Relaxed crystal structures

Na2Ti3Cl8 (R3m), relaxed in r2SCAN:
{"group": "R3m", "cell": {"a": 6.946, "c": 20.408}, "sites": [["Na", "3a", 0, 0, 0.155], ["Na", "3a", 0, 0, 0.8248], ["Ti", "9b", 0.4723, 0.5277, -0.0025], ["Cl", "3a", 0, 0, 0.4177], ["Cl", "3a", 0, 0, 0.602], ["Cl", "9b", 0.1687, 0.8313, 0.9194], ["Cl", "9b", 0.8322, 0.1678, 0.0644]]}

Sc2Cl3 (C2/m), relaxed in r2SCAN:
{"group": "C2/m", "cell": {"a": 15.619, "b": 3.54, "c": 9.86, "beta": 121.15}, "sites": [["Sc", "4i", 0.0767, 0, 0.9553], ["Sc", "4i", 0.6337, 0, 0.2882], ["Cl", "4i", 0.7136, 0, 0.1182], ["Cl", "4i", 0.46, 0, 0.2581], ["Cl", "4i", 0.1634, 0, 0.504]]}

CsScCl3 (P63/mmc), relaxed in r2SCAN:
{"group": "P6_3/mmc", "cell": {"a": 7.501, "c": 5.99}, "sites": [["Cs", "2c", "1/3", "2/3", 0.25], ["Sc", "2a", 0, 0, 0], ["Cl", "6h", 0.8372, 0.6744, 0.25]]}

YScCl3 (C2/m), relaxed in r2SCAN:
{"group": "C2/m", "cell": {"a": 15.808, "b": 3.653, "c": 10.3, "beta": 120.9}, "sites": [["Sc", "4i", 0.0785, 0, 0.9578], ["Y", "4i", 0.6353, 0, 0.2867], ["Cl", "4i", 0.7147, 0, 0.1118], ["Cl", "4i", 0.4531, 0, 0.2452], ["Cl", "4i", 0.1608, 0, 0.5093]]}

CoSc4Cl5 (C2/m), relaxed in r2SCAN:
{"group": "C2/m", "cell": {"a": 16.307, "b": 3.598, "c": 7.773, "beta": 103.88}, "sites": [["Co", "2a", 0, 0, 0], ["Sc", "4i", 0.5014, 0, 0.2284], ["Sc", "4i", 0.1447, 0, 0.0779], ["Cl", "2c", 0, 0, 0.5], ["Cl", "4i", 0.6684, 0, 0.3246], ["Cl", "4i", 0.6734, 0, 0.8495]]}

Sc4BCl5 (C2/m), relaxed in PBEsol:
{"group": "C2/m", "cell": {"a": 15.867, "b": 3.516, "c": 7.28, "beta": 103.01}, "sites": [["B", "2a", 0, 0, 0], ["Sc", "4i", 0.4999, 0, 0.2155], ["Sc", "4i", 0.1469, 0, 0.0781], ["Cl", "2c", 0, 0, 0.5], ["Cl", "4i", 0.6657, 0, 0.3339], ["Cl", "4i", 0.6715, 0, 0.8363]]}

Sc2Cl3 (P6322), relaxed in r2SCAN:
{"group": "P6_322", "cell": {"a": 6.055, "c": 12.696}, "sites": [["Sc", "6g", 0.341, 0, 0], ["Sc", "2c", "1/3", "2/3", 0.25], ["Cl", "12i", 0.677, 0.0072, 0.1335]]}

Sc2Cl3 (Pbam), relaxed in r2SCAN:
{"group": "Pbam", "cell": {"a": 12.272, "b": 12.761, "c": 3.551}, "sites": [["Sc", "4g", 0.0695, 0.1001, 0], ["Sc", "4h", 0.1563, 0.8995, 0.5], ["Cl", "4g", 0.279, 0.8202, 0], ["Cl", "4h", 0.2258, 0.0817, 0.5], ["Cl", "4h", -0.0077, 0.2317, 0.5]]}

Sc3Cl4 (P21/m), relaxed in r2SCAN:
{"group": "P2_1/m", "cell": {"a": 10.264, "b": 3.504, "c": 9.805, "beta": 95.19}, "sites": [["Sc", "2e", 0.2624, 0.25, 0.0174], ["Sc", "2e", 0.9977, 0.25, 0.14], ["Sc", "2e", 0.7556, 0.25, 0.7002], ["Cl", "2e", 0.7473, 0.25, 0.1759], ["Cl", "2e", 0.9913, 0.25, 0.6614], ["Cl", "2e", 0.5767, 0.25, 0.8623], ["Cl", "2e", 0.3274, 0.25, 0.4679]]}

Sc2ZrCl4 (P21/m), relaxed in r2SCAN:
{"group": "P2_1/m", "cell": {"a": 10.308, "b": 3.499, "c": 9.768, "beta": 96.1}, "sites": [["Sc", "2e", 0.259, 0.25, 0.0117], ["Zr", "2e", 0.9966, 0.25, 0.1288], ["Sc", "2e", 0.7563, 0.25, 0.7022], ["Cl", "2e", 0.7452, 0.25, 0.1811], ["Cl", "2e", 0.9894, 0.25, 0.6621], ["Cl", "2e", 0.5802, 0.25, 0.8631], ["Cl", "2e", 0.3283, 0.25, 0.4665]]}

Sc2ZrCl4 (C2/m), relaxed in r2SCAN:
{"group": "C2/m", "cell": {"a": 22.026, "b": 3.501, "c": 9.269, "beta": 103.72}, "sites": [["Sc", "4i", 0.2984, 0, 0.2936], ["Zr", "4i", 0.3024, 0, 0.9666], ["Sc", "4i", 0.088, 0, 0.7923], ["Cl", "4i", 0.2827, 0, 0.6677], ["Cl", "4i", 0.1093, 0, 0.0668], ["Cl", "4i", 0.1244, 0, 0.5564], ["Cl", "4i", 0.4952, 0, 0.2688]]}

Sc2ZrCl4 (Cm), relaxed in r2SCAN:
{"group": "Cm", "cell": {"a": 22.29, "b": 3.486, "c": 9.091, "beta": 103.02}, "sites": [["Zr", "2a", 0.2984, 0, 0.288], ["Zr", "2a", 0.2994, 0, 0.9515], ["Sc", "2a", 0.7, 0, 0.6908], ["Sc", "2a", 0.6928, 0, 0.0186], ["Sc", "2a", 0.0875, 0, 0.7772], ["Sc", "2a", 0.9104, 0, 0.1917], ["Cl", "2a", 0.2805, 0, 0.647], ["Cl", "2a", 0.7155, 0, 0.3185], ["Cl", "2a", 0.1082, 0, 0.0563], ["Cl", "2a", 0.8873, 0, 0.9139], ["Cl", "2a", 0.1244, 0, 0.5365], ["Cl", "2a", 0.8775, 0, 0.4373], ["Cl", "2a", 0.4915, 0, 0.2512], ["Cl", "2a", 0.5046, 0, 0.7142]]}
